Relaxed structures: AgIn with Au on 3 of 10 Ag sites

The cell and atoms relaxed within their starting symmetry. The learned potential PET-MAD chose the sites of any additives.

The crystal (Ag7Au3In10), relaxed in r2SCAN:
20
Lattice="8.2186 1.0702 -0.4603 -2.3814 6.6049 -0.4894 -2.3504 -1.7657 7.7633" pbc="T T T"
In 4.272 4.383 0.022
In -0.376 5.226 0.625
Ag 2.933 1.515 0.818
Ag 6.831 3.364 0.79
In 5.736 0.562 1.441
Au 1.946 4.047 1.82
In 0.517 0.719 2.676
Au -2.73 4.633 2.682
In 4.531 2.992 2.913
Ag 3.368 0.102 3.311
In -0.275 3.554 3.559
Ag 5.952 0.92 4.352
In 2.716 4.757 4.469
Ag 1.632 1.882 4.986
In 0.414 -0.924 5.678
Ag 4.392 2.95 5.834
Au 0.165 4.203 6.25
In 3.456 0.221 6.298
In -0.986 1.631 6.755
Ag -1.929 -1.199 7.485
